Relaxed structures from a DFT study of Cr on W's site in free-standing monolayer 2H-WSe2

They can include metastable forms and reference structures, such as a clean host or a free molecule. Learned potentials proposed many of the starting structures, and made any amorphous part.

A slab (CrSe72W35, charge -2, net moment 4 μB), relaxed in HSE06:
108
Lattice="19.7233 0 0 -9.8616 17.0809 0 0 0 19" pbc="T T F"
Se 3.296 1.902 7.837
Se 6.579 1.898 7.843
Se 9.866 1.896 7.839
Se 13.161 1.888 7.842
Se 8.221 4.744 7.84
Se 11.514 4.739 7.845
Se 14.807 4.739 7.842
Se -1.638 4.826 7.777
Se 1.643 4.772 7.828
Se 4.929 4.751 7.844
Se -3.29 7.608 7.842
Se 0.004 7.614 7.841
Se 3.287 7.601 7.836
Se 6.574 7.591 7.84
Se 9.864 7.589 7.841
Se 13.153 7.588 7.838
Se -4.93 10.441 7.837
Se -1.646 10.446 7.835
Se 1.635 10.443 7.835
Se 4.922 10.434 7.836
Se 8.211 10.436 7.844
Se 11.507 10.434 7.843
Se -6.564 13.278 7.833
Se -3.285 13.284 7.839
Se -0.008 13.283 7.835
Se 3.27 13.269 7.841
Se 6.551 13.272 7.828
Se 9.862 13.275 7.837
Se -8.184 16.112 7.835
Se -4.919 16.126 7.833
Se -1.646 16.129 7.837
Se 1.627 16.126 7.842
Se 4.863 16.085 7.778
Se -0.005 1.885 7.92
Se 16.491 1.866 7.902
Se 8.227 16.142 7.92
W 3.339 0.014 9.5
W 9.852 -0.001 9.5
W 4.934 2.849 9.5
W 8.226 2.846 9.5
W 11.512 2.835 9.5
W 14.797 2.844 9.5
W 1.697 2.903 9.5
W -1.617 3.038 9.5
W -3.27 5.71 9.5
W -0.011 5.719 9.5
W 3.279 5.714 9.5
W 6.577 5.696 9.5
W 9.865 5.691 9.5
W 13.162 5.693 9.5
W -4.935 8.549 9.5
W 4.928 8.542 9.5
W 8.218 8.536 9.5
W 11.51 8.533 9.5
W -1.643 8.558 9.5
W 1.648 8.556 9.5
W -6.564 11.386 9.5
W -3.286 11.387 9.5
W -0.006 11.39 9.5
W 3.276 11.375 9.5
W 6.552 11.383 9.5
W 9.861 11.383 9.5
W -4.924 14.23 9.5
W -1.643 14.233 9.5
W 1.628 14.224 9.5
W 4.903 14.231 9.5
W 8.196 14.16 9.501
W 11.518 14.181 9.5
Cr -9.742 17.011 9.502
W 6.422 16.962 9.5
W -3.281 17.072 9.5
W 3.282 17.058 9.5
Se -0.005 1.885 11.081
Se 16.491 1.866 11.098
Se 8.227 16.142 11.082
Se 3.296 1.902 11.163
Se 6.579 1.898 11.157
Se 9.866 1.896 11.161
Se 13.161 1.888 11.158
Se 8.221 4.744 11.159
Se 11.514 4.739 11.155
Se 14.807 4.739 11.158
Se -1.638 4.826 11.223
Se 1.643 4.772 11.172
Se 4.929 4.751 11.156
Se -3.29 7.608 11.157
Se 0.004 7.614 11.159
Se 3.287 7.601 11.164
Se 6.574 7.591 11.16
Se 9.864 7.589 11.159
Se 13.153 7.588 11.161
Se -4.929 10.441 11.163
Se -1.646 10.446 11.165
Se 1.635 10.443 11.165
Se 4.922 10.433 11.164
Se 8.211 10.436 11.156
Se 11.507 10.434 11.157
Se -6.564 13.277 11.167
Se -3.285 13.283 11.161
Se -0.008 13.283 11.165
Se 3.269 13.269 11.159
Se 6.551 13.272 11.172
Se 9.862 13.274 11.164
Se -8.184 16.112 11.166
Se -4.919 16.126 11.167
Se -1.646 16.129 11.163
Se 1.627 16.126 11.158
Se 4.863 16.086 11.223

A slab (CrSe72W35), relaxed in HSE06:
108
Lattice="19.7233 0 0 -9.8616 17.0809 0 0 0 19" pbc="T T F"
Se 3.283 1.896 7.833
Se 6.573 1.898 7.836
Se 9.863 1.899 7.838
Se 13.152 1.898 7.841
Se 16.439 1.895 7.838
Se -1.639 4.737 7.836
Se 1.638 4.738 7.834
Se 4.929 4.745 7.835
Se 8.218 4.747 7.837
Se 11.507 4.746 7.839
Se 14.795 4.744 7.84
Se -3.287 7.589 7.839
Se 0 7.59 7.837
Se 3.287 7.591 7.837
Se 6.575 7.595 7.837
Se 9.862 7.596 7.839
Se 13.149 7.594 7.839
Se -4.933 10.442 7.839
Se -1.644 10.439 7.838
Se 1.645 10.439 7.839
Se 4.933 10.443 7.84
Se 8.218 10.445 7.841
Se 11.505 10.444 7.84
Se -6.578 13.295 7.836
Se -3.289 13.287 7.838
Se 0.001 13.287 7.839
Se 3.29 13.288 7.842
Se 6.578 13.296 7.84
Se 9.861 13.293 7.837
Se -4.939 16.132 7.834
Se -1.645 16.134 7.838
Se 1.647 16.134 7.841
Se 4.939 16.132 7.84
Se -0.001 1.828 7.893
Se -8.28 16.168 7.893
Se 8.278 16.168 7.896
Cr 0 0.001 9.501
W 3.282 0.002 9.497
W 6.569 0.001 9.497
W 9.862 0.002 9.5
W 13.155 0.001 9.503
W 16.441 0.002 9.504
W -1.642 2.842 9.501
W 1.642 2.842 9.497
W 4.927 2.846 9.496
W 8.217 2.848 9.498
W 11.506 2.848 9.501
W 14.796 2.846 9.502
W -3.283 5.689 9.5
W 0 5.69 9.498
W 3.283 5.689 9.496
W 6.573 5.695 9.497
W 9.862 5.696 9.499
W 13.151 5.695 9.501
W -4.931 8.542 9.5
W -1.643 8.54 9.499
W 1.643 8.54 9.498
W 4.931 8.542 9.499
W 8.218 8.544 9.5
W 11.506 8.544 9.501
W -6.576 11.395 9.5
W -3.288 11.389 9.499
W 0 11.388 9.5
W 3.288 11.389 9.501
W 6.577 11.395 9.502
W 9.862 11.394 9.502
W -8.222 14.24 9.501
W -4.934 14.238 9.499
W -1.644 14.236 9.499
W 1.644 14.236 9.502
W 4.934 14.238 9.504
W 8.222 14.24 9.503
Se 0.001 1.83 11.106
Se -8.277 16.169 11.107
Se 8.28 16.169 11.11
Se 3.284 1.897 11.161
Se 6.572 1.899 11.158
Se 9.86 1.9 11.161
Se 13.15 1.899 11.163
Se 16.441 1.897 11.167
Se -1.637 4.738 11.163
Se 1.639 4.738 11.161
Se 4.929 4.744 11.157
Se 8.217 4.746 11.159
Se 11.505 4.747 11.161
Se 14.795 4.745 11.162
Se -3.286 7.59 11.16
Se 0.001 7.589 11.159
Se 3.287 7.589 11.158
Se 6.574 7.593 11.16
Se 9.861 7.595 11.161
Se 13.149 7.594 11.162
Se -4.932 10.442 11.161
Se -1.644 10.438 11.16
Se 1.644 10.438 11.161
Se 4.933 10.441 11.162
Se 8.218 10.443 11.162
Se 11.506 10.444 11.162
Se -6.577 13.296 11.163
Se -3.289 13.288 11.16
Se -0.001 13.286 11.161
Se 3.288 13.287 11.163
Se 6.578 13.295 11.167
Se 9.863 13.293 11.167
Se -4.939 16.133 11.162
Se -1.647 16.135 11.159
Se 1.645 16.134 11.162
Se 4.939 16.133 11.167

A slab (CrSe72W35, charge -1, net moment 1 μB), relaxed in HSE06:
108
Lattice="19.7233 0 0 -9.8616 17.0809 0 0 0 19" pbc="T T F"
Se 3.273 1.886 7.848
Se 6.571 1.894 7.84
Se 9.854 1.9 7.84
Se 13.13 1.902 7.841
Se 16.392 1.925 7.823
Se -1.649 4.744 7.828
Se 1.632 4.74 7.831
Se 4.923 4.74 7.843
Se 8.211 4.748 7.841
Se 11.497 4.752 7.84
Se 14.781 4.761 7.842
Se -3.285 7.591 7.838
Se 0 7.586 7.843
Se 3.286 7.588 7.841
Se 6.572 7.595 7.84
Se 9.857 7.599 7.841
Se 13.145 7.6 7.84
Se -4.919 10.432 7.838
Se -1.634 10.433 7.838
Se 1.649 10.436 7.838
Se 4.934 10.443 7.841
Se 11.508 10.446 7.839
Se 8.22 10.451 7.842
Se -6.542 13.268 7.83
Se -3.268 13.275 7.837
Se 0.009 13.281 7.838
Se 3.292 13.289 7.843
Se 6.574 13.3 7.83
Se 9.866 13.308 7.848
Se -4.898 16.115 7.831
Se -1.632 16.127 7.838
Se 1.645 16.133 7.838
Se 4.928 16.139 7.827
Se -0.027 1.833 7.904
Se -8.176 16.11 7.852
Se 8.262 16.192 7.905
W 9.865 0 9.5
W 16.373 0.064 9.5
W 4.926 2.839 9.501
W 8.211 2.847 9.501
W 1.634 2.863 9.5
W 11.49 2.854 9.501
W 14.769 2.862 9.5
W 17.996 2.869 9.5
W -3.282 5.7 9.501
W -0.004 5.685 9.501
W 3.276 5.689 9.501
W 6.568 5.697 9.501
W 9.855 5.7 9.501
W 13.137 5.706 9.501
W -4.927 8.54 9.5
W -1.644 8.539 9.501
W 1.645 8.541 9.501
W 4.93 8.543 9.501
W 8.214 8.548 9.501
W 11.503 8.55 9.5
W -6.56 11.38 9.5
W -3.275 11.381 9.5
W 0.008 11.384 9.5
W 3.288 11.388 9.5
W 6.574 11.403 9.5
W 9.868 11.399 9.5
W -8.168 14.211 9.5
W -4.906 14.221 9.5
W -1.631 14.229 9.5
W 1.645 14.237 9.5
W 4.937 14.244 9.5
W 8.2 14.237 9.5
Cr -9.739 17.012 9.499
W -6.527 17.052 9.5
W -3.272 17.074 9.5
W 3.284 17.076 9.5
Se -0.028 1.833 11.096
Se -8.176 16.11 11.148
Se 8.261 16.192 11.095
Se 3.273 1.885 11.152
Se 6.571 1.894 11.162
Se 9.854 1.899 11.162
Se 13.13 1.902 11.159
Se 16.393 1.924 11.177
Se -1.649 4.744 11.173
Se 1.632 4.739 11.17
Se 4.923 4.74 11.159
Se 8.211 4.748 11.16
Se 11.497 4.752 11.162
Se 14.781 4.76 11.159
Se -3.286 7.591 11.163
Se 0 7.586 11.158
Se 3.286 7.589 11.16
Se 6.572 7.595 11.162
Se 9.858 7.6 11.16
Se 13.145 7.6 11.161
Se -4.92 10.433 11.162
Se -1.634 10.434 11.162
Se 1.649 10.437 11.163
Se 4.934 10.444 11.16
Se 11.508 10.447 11.161
Se 8.22 10.451 11.158
Se -6.543 13.268 11.169
Se -3.268 13.275 11.163
Se 0.009 13.281 11.162
Se 3.292 13.29 11.158
Se 6.574 13.3 11.169
Se 9.866 13.308 11.151
Se -4.898 16.115 11.17
Se -1.632 16.127 11.163
Se 1.646 16.133 11.163
Se 4.928 16.139 11.173

A slab (CrSe72W35, charge -1, net moment 1 μB), relaxed in HSE06:
108
Lattice="19.7233 0 0 -9.8616 17.0809 0 0 0 19" pbc="T T F"
Se 3.271 1.885 7.843
Se 6.57 1.894 7.835
Se 9.854 1.898 7.838
Se 13.129 1.901 7.842
Se 16.39 1.924 7.823
Se -1.651 4.744 7.826
Se 1.63 4.739 7.827
Se 4.922 4.74 7.838
Se 8.21 4.746 7.838
Se 11.496 4.75 7.838
Se 14.78 4.759 7.841
Se -3.287 7.59 7.835
Se -0.001 7.586 7.84
Se 3.284 7.588 7.838
Se 6.57 7.594 7.836
Se 9.856 7.598 7.838
Se 13.144 7.598 7.837
Se -4.92 10.431 7.834
Se -1.635 10.433 7.835
Se 1.648 10.436 7.835
Se 4.932 10.443 7.839
Se 8.218 10.449 7.839
Se 11.506 10.445 7.835
Se -6.544 13.266 7.826
Se -3.269 13.274 7.832
Se 0.009 13.281 7.836
Se 3.291 13.289 7.842
Se 6.572 13.3 7.829
Se 9.864 13.306 7.844
Se -8.177 16.108 7.847
Se -4.899 16.115 7.825
Se -1.632 16.126 7.835
Se 1.645 16.132 7.837
Se 4.927 16.138 7.827
Se -0.031 1.832 7.903
Se 8.259 16.192 7.904
W 9.864 -0.001 9.499
W 16.372 0.063 9.5
W 4.925 2.838 9.495
W 8.209 2.846 9.497
W 1.633 2.863 9.496
W 11.489 2.853 9.5
W 14.768 2.861 9.501
W 17.993 2.87 9.499
W -3.284 5.7 9.499
W -0.005 5.684 9.498
W 3.274 5.688 9.496
W 6.566 5.696 9.497
W 9.853 5.698 9.498
W 13.136 5.705 9.499
W -4.928 8.539 9.498
W -1.645 8.539 9.498
W 1.643 8.54 9.498
W 4.929 8.541 9.497
W 8.212 8.547 9.497
W 11.502 8.549 9.497
W -6.561 11.379 9.496
W -3.276 11.38 9.496
W 0.007 11.383 9.498
W 3.287 11.387 9.499
W 6.573 11.402 9.498
W 9.867 11.397 9.496
W -8.169 14.209 9.495
W -4.907 14.22 9.495
W -1.632 14.228 9.497
W 1.644 14.236 9.499
W 4.936 14.243 9.5
W 8.199 14.235 9.498
Cr -9.739 17.01 9.497
W -6.528 17.051 9.494
W -3.273 17.073 9.495
W 3.283 17.075 9.501
Se -0.029 1.831 11.092
Se 3.272 1.884 11.147
Se 9.866 13.306 11.148
Se -8.175 16.108 11.143
Se 8.262 16.191 11.093
Se 6.569 1.893 11.157
Se 9.851 1.898 11.16
Se 13.129 1.901 11.16
Se 16.392 1.924 11.177
Se -1.65 4.745 11.171
Se 1.631 4.738 11.166
Se 4.921 4.738 11.154
Se 8.209 4.746 11.157
Se 11.495 4.751 11.161
Se 14.78 4.761 11.159
Se -3.287 7.591 11.161
Se -0.001 7.586 11.155
Se 3.284 7.587 11.157
Se 6.57 7.594 11.158
Se 9.856 7.599 11.157
Se 13.144 7.6 11.159
Se -4.921 10.433 11.158
Se -1.636 10.433 11.159
Se 1.647 10.436 11.161
Se 4.933 10.442 11.158
Se 8.219 10.449 11.155
Se 11.507 10.446 11.158
Se -6.543 13.267 11.164
Se -3.27 13.275 11.159
Se 0.007 13.281 11.16
Se 3.291 13.288 11.157
Se 6.574 13.299 11.168
Se -4.9 16.114 11.164
Se -1.634 16.126 11.159
Se 1.644 16.132 11.162
Se 4.927 16.138 11.173

A slab (CrSe72W35, charge -2, net moment 2 μB), relaxed in HSE06:
108
Lattice="19.7233 0 0 -9.8616 17.0809 0 0 0 19" pbc="T T F"
Se 6.561 1.891 7.841
Se 9.853 1.895 7.836
Se 13.142 1.895 7.841
Se 16.418 1.913 7.834
Se 4.916 4.739 7.841
Se 8.207 4.741 7.839
Se 11.499 4.744 7.837
Se -1.648 4.767 7.823
Se 1.634 4.763 7.827
Se 14.789 4.753 7.838
Se -3.288 7.599 7.833
Se -0.002 7.602 7.837
Se 3.284 7.599 7.837
Se 6.566 7.589 7.838
Se 9.855 7.591 7.838
Se 13.147 7.593 7.836
Se -4.926 10.436 7.835
Se -1.64 10.443 7.834
Se 1.646 10.445 7.834
Se 4.932 10.445 7.838
Se 8.21 10.436 7.844
Se 11.509 10.433 7.841
Se -6.558 13.272 7.827
Se -3.281 13.281 7.838
Se 0.005 13.286 7.834
Se 3.295 13.291 7.843
Se 6.579 13.295 7.826
Se 9.865 13.262 7.836
Se -4.92 16.116 7.829
Se -1.641 16.128 7.837
Se 1.648 16.132 7.836
Se 4.939 16.132 7.824
Se -0.019 1.908 7.875
Se 3.26 1.883 7.854
Se -8.216 16.109 7.874
Se 8.307 16.183 7.935
W 16.382 0.037 9.502
Cr 0.129 0.072 9.507
W 4.916 2.839 9.5
W 8.209 2.842 9.497
W 11.494 2.846 9.496
W 1.633 2.896 9.501
W 14.783 2.855 9.498
W 18.012 2.903 9.5
W -3.283 5.71 9.496
W -0.004 5.707 9.498
W 3.274 5.704 9.498
W 6.563 5.692 9.498
W 9.854 5.691 9.496
W 13.143 5.697 9.496
W -4.93 8.542 9.496
W -1.646 8.55 9.495
W 4.927 8.546 9.498
W 8.209 8.534 9.499
W 11.504 8.535 9.498
W 1.642 8.552 9.496
W -6.559 11.384 9.499
W -3.281 11.383 9.497
W 0.003 11.391 9.496
W 3.286 11.388 9.497
W 6.564 11.401 9.5
W 9.862 11.376 9.501
W 11.519 14.149 9.504
W -4.921 14.226 9.5
W -1.636 14.23 9.497
W 1.642 14.236 9.497
W 4.943 14.243 9.5
W 8.225 14.171 9.504
W -6.537 17.049 9.503
W -3.285 17.069 9.498
W 0.001 17.079 9.496
W 3.292 17.068 9.498
Se -0.02 1.916 11.132
Se 3.262 1.885 11.149
Se -8.211 16.107 11.137
Se 8.301 16.182 11.075
Se 6.563 1.892 11.156
Se 9.854 1.895 11.156
Se 13.14 1.896 11.153
Se 16.415 1.915 11.166
Se 4.917 4.741 11.156
Se 8.209 4.741 11.155
Se 11.5 4.744 11.155
Se -1.649 4.771 11.172
Se 1.634 4.767 11.171
Se 14.788 4.755 11.155
Se -3.288 7.6 11.158
Se -0.003 7.604 11.156
Se 3.283 7.6 11.158
Se 6.565 7.589 11.158
Se 9.856 7.589 11.156
Se 13.148 7.591 11.156
Se -4.924 10.434 11.159
Se -1.639 10.442 11.158
Se 1.644 10.445 11.159
Se 4.929 10.444 11.159
Se 8.21 10.433 11.156
Se 11.511 10.43 11.158
Se -6.555 13.269 11.175
Se -3.278 13.279 11.158
Se 0.005 13.286 11.159
Se 3.292 13.291 11.153
Se 6.576 13.293 11.177
Se 9.865 13.26 11.17
Se -4.916 16.116 11.172
Se -1.639 16.128 11.157
Se 1.646 16.132 11.157
Se 4.935 16.132 11.176

A slab (CrSe72W35, charge +1, net moment 1 μB), relaxed in rev-vdW-DF2:
108
Lattice="19.8263 0 0 -9.9132 17.1701 0 0 0 19" pbc="T T F"
Se 3.303 1.909 7.815
Se 6.609 1.906 7.818
Se 9.912 1.907 7.817
Se 13.22 1.908 7.818
Se 16.527 1.905 7.815
Se -1.646 4.765 7.814
Se 1.649 4.763 7.814
Se 4.954 4.768 7.819
Se 8.261 4.77 7.818
Se 11.568 4.768 7.818
Se 14.87 4.767 7.818
Se -3.302 7.627 7.819
Se -0.001 7.628 7.819
Se 3.304 7.63 7.818
Se 6.61 7.63 7.817
Se 9.912 7.631 7.818
Se 13.218 7.633 7.817
Se -4.96 10.494 7.819
Se -1.652 10.494 7.818
Se 1.654 10.491 7.818
Se 4.958 10.493 7.818
Se 8.261 10.496 7.818
Se 11.567 10.494 7.818
Se -6.612 13.364 7.815
Se -3.305 13.355 7.818
Se -0.001 13.354 7.818
Se 3.306 13.357 7.819
Se 6.613 13.361 7.814
Se 9.912 13.356 7.814
Se -4.966 16.214 7.815
Se -1.655 16.218 7.819
Se 1.656 16.216 7.819
Se 4.963 16.213 7.814
Se -0.001 1.843 7.871
Se -8.316 16.248 7.871
Se 8.317 16.249 7.871
Cr 0.001 -0.001 9.5
W 3.302 0.006 9.5
W 9.915 -0.001 9.5
W 13.225 0.001 9.5
W 16.52 0.001 9.5
W -1.654 2.862 9.5
W 1.654 2.859 9.5
W 4.957 2.859 9.5
W 8.261 2.863 9.5
W 11.564 2.859 9.5
W 14.875 2.859 9.5
W -3.301 5.717 9.5
W 0.002 5.717 9.5
W 3.3 5.721 9.5
W 6.607 5.722 9.5
W 9.915 5.722 9.5
W 13.219 5.725 9.5
W -4.955 8.584 9.5
W -1.652 8.586 9.5
W 1.651 8.583 9.5
W 4.959 8.584 9.5
W 8.261 8.587 9.5
W 11.565 8.585 9.5
W -3.307 11.446 9.5
W 0.002 11.445 9.5
W 3.306 11.449 9.5
W 9.916 11.448 9.5
W -6.611 11.455 9.5
W 6.609 11.452 9.5
W -4.958 14.309 9.5
W -1.653 14.311 9.5
W 1.651 14.308 9.5
W 4.963 14.31 9.5
W 8.264 14.308 9.5
W 11.559 14.307 9.5
W -3.312 17.168 9.5
Se -0.001 1.843 11.129
Se -8.316 16.248 11.129
Se 8.316 16.249 11.129
Se 3.302 1.909 11.186
Se 6.609 1.906 11.183
Se 9.912 1.907 11.183
Se 13.22 1.908 11.182
Se 16.527 1.905 11.185
Se -1.647 4.765 11.186
Se 1.649 4.763 11.186
Se 4.954 4.768 11.182
Se 8.261 4.77 11.182
Se 11.568 4.768 11.182
Se 14.87 4.767 11.182
Se -3.302 7.627 11.182
Se -0.001 7.628 11.182
Se 3.304 7.63 11.182
Se 6.61 7.63 11.183
Se 9.912 7.631 11.182
Se 13.218 7.633 11.183
Se -4.96 10.494 11.182
Se -1.652 10.494 11.183
Se 1.655 10.492 11.182
Se 4.958 10.494 11.182
Se 8.261 10.496 11.182
Se 11.567 10.494 11.182
Se -6.612 13.364 11.185
Se -3.305 13.355 11.182
Se -0.001 13.354 11.182
Se 3.306 13.357 11.181
Se 6.613 13.361 11.186
Se 9.911 13.356 11.186
Se -4.966 16.214 11.186
Se -1.654 16.218 11.182
Se 1.657 16.216 11.182
Se 4.963 16.213 11.186

A slab (CrSe72W35), relaxed in rev-vdW-DF2:
108
Lattice="19.8263 0 0 -9.9132 17.1701 0 0 0 19" pbc="T T F"
Se 3.302 1.906 7.817
Se 6.607 1.907 7.82
Se 9.913 1.908 7.819
Se 13.219 1.907 7.819
Se 16.525 1.907 7.815
Se -1.647 4.763 7.816
Se 1.647 4.763 7.817
Se 4.955 4.768 7.821
Se 8.26 4.769 7.82
Se 11.566 4.769 7.82
Se 14.872 4.769 7.819
Se -3.304 7.629 7.82
Se 0 7.629 7.821
Se 3.304 7.628 7.821
Se 6.609 7.631 7.82
Se 9.913 7.632 7.82
Se 13.218 7.632 7.82
Se -4.959 10.495 7.821
Se -1.653 10.492 7.82
Se 1.653 10.492 7.82
Se 4.959 10.494 7.82
Se 8.261 10.495 7.82
Se 11.566 10.495 7.82
Se -6.612 13.362 7.816
Se -3.306 13.355 7.821
Se 0 13.355 7.819
Se 3.306 13.355 7.82
Se 6.612 13.362 7.815
Se 9.913 13.357 7.816
Se -4.965 16.215 7.817
Se -1.655 16.217 7.82
Se 1.654 16.217 7.819
Se 4.965 16.215 7.815
Se 0 1.843 7.873
Se -8.317 16.249 7.873
Se 8.317 16.249 7.872
Cr -0.001 0 9.5
W 3.304 0.003 9.501
W 6.602 -0.001 9.501
W 9.913 0 9.5
W 13.224 -0.001 9.499
W 16.523 0.003 9.499
W 1.655 2.859 9.501
W 4.954 2.86 9.501
W 8.26 2.861 9.501
W 11.566 2.861 9.5
W 14.873 2.86 9.499
W 18.172 2.859 9.5
W -3.3 5.718 9.5
W 0 5.719 9.501
W 3.3 5.718 9.501
W 6.608 5.723 9.501
W 9.913 5.723 9.501
W 13.219 5.723 9.5
W -4.957 8.585 9.501
W -1.652 8.584 9.501
W 1.653 8.584 9.501
W 4.957 8.585 9.501
W 8.261 8.586 9.501
W 11.566 8.586 9.501
W -3.305 11.447 9.501
W 0 11.447 9.501
W 3.305 11.447 9.5
W 9.913 11.45 9.5
W -6.611 11.453 9.501
W 6.611 11.453 9.5
W -4.96 14.311 9.501
W -1.653 14.309 9.501
W 1.653 14.309 9.5
W 4.96 14.311 9.499
W 8.264 14.307 9.499
W 11.562 14.307 9.5
Se -0.001 1.842 11.127
Se -8.318 16.249 11.127
Se 8.317 16.249 11.127
Se 3.301 1.906 11.185
Se 6.607 1.907 11.182
Se 9.914 1.907 11.182
Se 13.22 1.907 11.18
Se 16.524 1.906 11.183
Se -1.647 4.763 11.185
Se 1.647 4.763 11.185
Se 4.955 4.768 11.182
Se 8.261 4.769 11.182
Se 11.566 4.769 11.181
Se 14.872 4.768 11.181
Se -3.304 7.628 11.181
Se 0 7.629 11.181
Se 3.304 7.629 11.181
Se 6.609 7.631 11.182
Se 9.913 7.632 11.182
Se 13.218 7.631 11.182
Se -4.959 10.495 11.181
Se -1.653 10.493 11.182
Se 1.653 10.493 11.181
Se 4.959 10.495 11.181
Se 8.261 10.495 11.181
Se 11.565 10.495 11.181
Se -6.612 13.362 11.185
Se -3.306 13.356 11.181
Se 0 13.355 11.181
Se 3.306 13.356 11.18
Se 6.612 13.362 11.184
Se 9.913 13.358 11.184
Se -4.965 16.215 11.185
Se -1.655 16.217 11.181
Se 1.655 16.217 11.18
Se 4.965 16.215 11.183
